Relaxed structures from a DFT study of O on an outer site of S in free-standing monolayer TiS3

They can include metastable forms and reference structures, such as a clean host or a free molecule. Learned potentials proposed many of the starting structures, and made any amorphous part.

A slab (OS143Ti48), relaxed in rev-vdW-DF2:
192
Lattice="20.3789 0 0 0 19.9702 0 0 0 22" pbc="T T F"
S 3.403 1.465 8.099
S 6.801 1.46 8.133
S 16.974 1.46 8.133
S 20.371 1.464 8.099
S 3.403 3.522 8.112
S 6.803 3.517 8.133
S 10.193 3.514 8.149
S 13.584 3.514 8.149
S 16.974 3.517 8.134
S 20.374 3.522 8.112
S 3.41 16.42 8.104
S 6.806 16.435 8.131
S 16.968 16.435 8.132
S 20.365 16.42 8.104
S 3.409 18.477 8.092
S 6.802 18.492 8.133
S 10.193 18.495 8.148
S 13.584 18.494 8.148
S 16.974 18.492 8.134
S 20.368 18.477 8.092
S 10.191 1.457 8.15
S 13.584 1.457 8.151
S 0.002 6.452 8.157
S 3.394 6.452 8.156
S 6.787 6.452 8.157
S 10.187 6.452 8.152
S 13.588 6.452 8.152
S 16.989 6.452 8.157
S 0.002 8.508 8.16
S 3.395 8.509 8.161
S 6.788 8.508 8.157
S 10.188 8.508 8.152
S 13.588 8.508 8.153
S 16.988 8.508 8.157
S 0 11.435 8.159
S 3.396 11.435 8.159
S 6.79 11.441 8.155
S 10.189 11.443 8.154
S 13.586 11.443 8.154
S 16.985 11.441 8.155
S 0.001 13.491 8.152
S 3.395 13.492 8.152
S 6.787 13.498 8.156
S 10.187 13.5 8.151
S 13.588 13.5 8.151
S 16.988 13.498 8.156
S 10.194 16.438 8.151
S 13.581 16.438 8.151
Ti 1.698 2.484 9.595
Ti 5.092 2.484 9.618
Ti 8.49 2.485 9.645
Ti 15.286 2.485 9.645
Ti 18.683 2.484 9.619
Ti 1.698 17.454 9.582
Ti 5.095 17.464 9.618
Ti 8.492 17.466 9.645
Ti 15.283 17.466 9.645
Ti 18.68 17.464 9.618
Ti 11.888 2.485 9.652
Ti 1.698 7.476 9.66
Ti 5.089 7.476 9.661
Ti 8.488 7.479 9.653
Ti 11.888 7.479 9.651
Ti 15.287 7.479 9.653
Ti 18.686 7.477 9.661
Ti 1.698 12.468 9.655
Ti 5.091 12.47 9.658
Ti 8.489 12.472 9.653
Ti 11.888 12.474 9.652
Ti 15.286 12.472 9.653
Ti 18.684 12.47 9.658
Ti 11.888 17.468 9.653
S 1.698 19.927 10.434
S 1.698 4.971 10.531
S 5.091 4.975 10.537
S 8.491 4.981 10.542
S 11.888 4.982 10.545
S 15.285 4.981 10.542
S 18.684 4.975 10.538
S 8.489 9.976 10.549
S 11.888 9.977 10.547
S 15.287 9.976 10.549
S 1.698 14.968 10.523
S 5.095 14.975 10.532
S 8.491 14.972 10.543
S 11.888 14.972 10.546
S 15.284 14.971 10.543
S 18.68 14.975 10.533
S 5.082 19.967 10.511
S 8.484 19.961 10.542
S 15.291 19.961 10.542
S 18.693 19.967 10.512
S 1.698 9.972 10.556
S 5.091 9.974 10.555
S 18.684 9.974 10.555
S 11.888 19.962 10.551
S 0.01 2.471 11.383
S 3.387 2.471 11.383
S 6.78 2.483 11.411
S 10.186 2.486 11.426
S 13.59 2.486 11.426
S 16.996 2.483 11.412
S 0.006 7.465 11.442
S 3.39 7.465 11.442
S 6.791 7.476 11.432
S 10.189 7.479 11.429
S 13.586 7.479 11.429
S 16.984 7.476 11.432
S 0.006 12.48 11.438
S 3.391 12.48 11.438
S 6.791 12.474 11.431
S 10.189 12.474 11.429
S 13.586 12.474 11.429
S 16.984 12.474 11.431
S 0.012 17.477 11.378
S 3.385 17.477 11.378
S 6.781 17.471 11.41
S 10.186 17.469 11.427
S 13.59 17.469 11.427
S 16.995 17.471 11.41
Ti 6.763 0.003 12.303
Ti 17.013 0.003 12.304
Ti 0.008 4.943 12.316
Ti 3.389 4.943 12.316
Ti 6.789 4.975 12.316
Ti 10.188 4.984 12.321
Ti 13.588 4.984 12.321
Ti 16.987 4.975 12.316
Ti 0.001 9.973 12.333
Ti 3.395 9.973 12.333
Ti 6.792 9.975 12.329
Ti 10.189 9.976 12.324
Ti 13.586 9.976 12.324
Ti 16.983 9.975 12.329
Ti 0.002 14.995 12.304
Ti 3.394 14.995 12.304
Ti 6.789 14.978 12.315
Ti 10.188 14.972 12.323
Ti 13.587 14.972 12.323
Ti 16.986 14.978 12.315
Ti 0.056 19.96 12.266
Ti 3.341 19.96 12.266
Ti 10.18 19.968 12.324
Ti 13.596 19.968 12.324
O 1.698 0.79 13.261
S 1.698 16.111 13.72
S 4.981 1.014 13.8
S 8.449 1.023 13.818
S 11.888 1.022 13.828
S 15.327 1.023 13.819
S 18.795 1.013 13.801
S 1.698 3.838 13.768
S 5.106 3.933 13.817
S 18.67 3.933 13.817
S 8.495 3.95 13.816
S 11.888 3.954 13.818
S 15.28 3.95 13.816
S 5.08 5.989 13.81
S 8.482 6.007 13.82
S 11.888 6.011 13.823
S 15.294 6.007 13.82
S 18.696 5.989 13.811
S 1.698 8.95 13.838
S 5.097 8.943 13.829
S 8.493 8.948 13.826
S 11.888 8.948 13.824
S 15.282 8.948 13.827
S 18.678 8.943 13.829
S 1.698 11.01 13.823
S 5.095 11 13.834
S 8.492 11.004 13.826
S 11.888 11.005 13.824
S 15.283 11.005 13.826
S 18.68 11 13.834
S 8.484 13.947 13.819
S 11.888 13.943 13.822
S 15.291 13.947 13.819
S 5.088 13.95 13.799
S 18.688 13.95 13.799
S 5.088 16.007 13.822
S 8.488 16.004 13.819
S 11.888 16 13.823
S 15.287 16.004 13.819
S 18.687 16.007 13.823
S 5.067 18.931 13.767
S 8.47 18.937 13.806
S 11.888 18.936 13.817
S 15.305 18.937 13.806
S 18.709 18.931 13.767
S 1.699 5.901 13.86
S 1.698 14.053 13.878
S 1.699 19.178 13.908

A slab (OS143Ti48, charge -2), relaxed in rev-vdW-DF2:
192
Lattice="20.3789 0 0 0 19.9702 0 0 0 22" pbc="T T F"
S 0.001 1.456 8.138
S 3.395 1.457 8.135
S 3.408 3.518 8.113
S 20.368 3.517 8.11
S 3.411 16.409 8.14
S 20.363 16.407 8.142
S 3.404 18.47 8.14
S 20.372 18.468 8.138
S 6.792 1.441 8.181
S 10.189 1.447 8.196
S 13.586 1.447 8.196
S 16.983 1.442 8.18
S 6.811 3.502 8.161
S 10.195 3.505 8.197
S 13.581 3.505 8.197
S 16.964 3.502 8.162
S 0 6.449 8.17
S 6.79 6.449 8.179
S 10.188 6.449 8.18
S 13.587 6.449 8.18
S 3.396 6.451 8.168
S 16.986 6.45 8.178
S -0.001 8.509 8.165
S 3.398 8.51 8.167
S 6.793 8.509 8.177
S 10.19 8.509 8.182
S 13.586 8.508 8.182
S 16.982 8.51 8.178
S 3.399 11.436 8.162
S 6.798 11.449 8.18
S 16.977 11.449 8.179
S 20.376 11.434 8.164
S 10.19 11.45 8.192
S 13.585 11.45 8.192
S 0.006 13.493 8.168
S 3.392 13.495 8.17
S 6.787 13.508 8.188
S 10.187 13.509 8.191
S 13.589 13.509 8.191
S 16.989 13.509 8.189
S 6.804 16.433 8.189
S 10.191 16.441 8.21
S 13.583 16.441 8.21
S 16.97 16.434 8.188
S 6.793 18.493 8.193
S 10.189 18.498 8.21
S 13.588 18.498 8.21
S 16.983 18.494 8.194
Ti 1.698 2.5 9.629
Ti 1.698 17.435 9.631
Ti 5.074 2.486 9.653
Ti 8.478 2.475 9.692
Ti 11.888 2.475 9.702
Ti 15.298 2.475 9.692
Ti 18.701 2.486 9.653
Ti 1.698 7.481 9.672
Ti 5.084 7.478 9.679
Ti 8.484 7.479 9.683
Ti 11.888 7.478 9.685
Ti 15.291 7.479 9.683
Ti 18.691 7.478 9.679
Ti 1.698 12.465 9.681
Ti 5.078 12.467 9.681
Ti 8.48 12.479 9.693
Ti 11.888 12.48 9.696
Ti 15.295 12.479 9.693
Ti 18.698 12.467 9.681
Ti 5.075 17.455 9.674
Ti 8.476 17.469 9.708
Ti 11.888 17.471 9.714
Ti 15.299 17.469 9.708
Ti 18.701 17.455 9.673
S 1.698 4.986 10.533
S 1.698 19.904 10.477
S 5.096 4.981 10.552
S 8.491 4.981 10.572
S 11.888 4.981 10.58
S 15.284 4.981 10.572
S 18.679 4.981 10.552
S 1.698 9.976 10.562
S 5.089 9.972 10.575
S 8.49 9.976 10.577
S 11.888 9.976 10.58
S 15.285 9.976 10.577
S 18.686 9.971 10.575
S 1.698 14.972 10.567
S 5.07 14.962 10.596
S 8.489 14.972 10.593
S 11.888 14.973 10.599
S 15.286 14.972 10.593
S 18.705 14.962 10.596
S 5.042 19.961 10.59
S 8.476 19.961 10.603
S 11.888 19.961 10.613
S 15.299 19.961 10.603
S 18.733 19.961 10.59
S 0.008 2.507 11.391
S 3.389 2.506 11.391
S 6.769 2.487 11.446
S 17.006 2.487 11.446
S 0.008 7.469 11.45
S 3.388 7.469 11.45
S 0.002 12.46 11.443
S 3.394 12.46 11.443
S 0.01 17.447 11.421
S 3.386 17.447 11.421
S 10.182 2.486 11.468
S 13.594 2.486 11.468
S 6.787 7.478 11.452
S 10.187 7.479 11.455
S 13.588 7.479 11.455
S 16.988 7.478 11.452
S 6.783 12.47 11.459
S 10.186 12.472 11.464
S 13.589 12.472 11.464
S 16.992 12.47 11.459
S 6.764 17.468 11.463
S 10.181 17.469 11.48
S 13.595 17.469 11.48
S 17.012 17.468 11.463
Ti 0.018 4.943 12.324
Ti 3.378 4.943 12.324
Ti 6.776 4.976 12.336
Ti 10.183 4.983 12.349
Ti 13.593 4.983 12.349
Ti 16.999 4.976 12.336
Ti 6.775 9.977 12.346
Ti 10.183 9.976 12.349
Ti 13.592 9.976 12.35
Ti 17 9.977 12.347
Ti 6.7 19.967 12.347
Ti 17.076 19.967 12.347
Ti 10.163 -0.001 12.374
Ti 13.613 -0.001 12.374
Ti 0.028 9.99 12.364
Ti 3.369 9.99 12.364
Ti 0.081 15.006 12.432
Ti 3.316 15.006 12.432
Ti 6.75 14.974 12.352
Ti 10.176 14.97 12.365
Ti 13.599 14.97 12.365
Ti 17.025 14.974 12.352
Ti 0.208 19.912 12.442
Ti 3.188 19.913 12.441
O 1.698 0.837 13.186
S 1.699 13.753 13.71
S 4.947 1.023 13.845
S 18.828 1.025 13.844
S 1.698 3.808 13.751
S 5.099 3.941 13.843
S 8.49 3.949 13.841
S 15.285 3.949 13.841
S 18.676 3.942 13.845
S 11.888 3.955 13.849
S 5.072 6 13.819
S 8.475 6.008 13.849
S 15.301 6.008 13.849
S 18.703 6.001 13.818
S 1.698 8.9 13.797
S 8.486 8.945 13.849
S 15.289 8.944 13.849
S 5.093 11.012 13.85
S 18.682 11.013 13.849
S 1.698 18.47 13.839
S 8.424 1.021 13.869
S 11.888 1.024 13.879
S 15.352 1.021 13.869
S 1.698 5.889 13.884
S 11.888 6.013 13.854
S 11.888 8.946 13.852
S 5.087 8.954 13.857
S 18.688 8.954 13.858
S 1.698 11.048 13.861
S 8.486 11.003 13.852
S 11.888 11.004 13.852
S 15.289 11.003 13.853
S 8.474 13.941 13.858
S 11.888 13.94 13.867
S 15.301 13.941 13.858
S 5.077 13.957 13.875
S 18.698 13.958 13.876
S 5.096 16.012 13.877
S 8.48 15.997 13.863
S 11.888 15.997 13.867
S 15.296 15.997 13.863
S 18.68 16.013 13.876
S 1.698 16.308 13.863
S 5.055 18.942 13.888
S 8.456 18.937 13.851
S 11.888 18.938 13.867
S 15.32 18.937 13.851
S 18.72 18.943 13.89
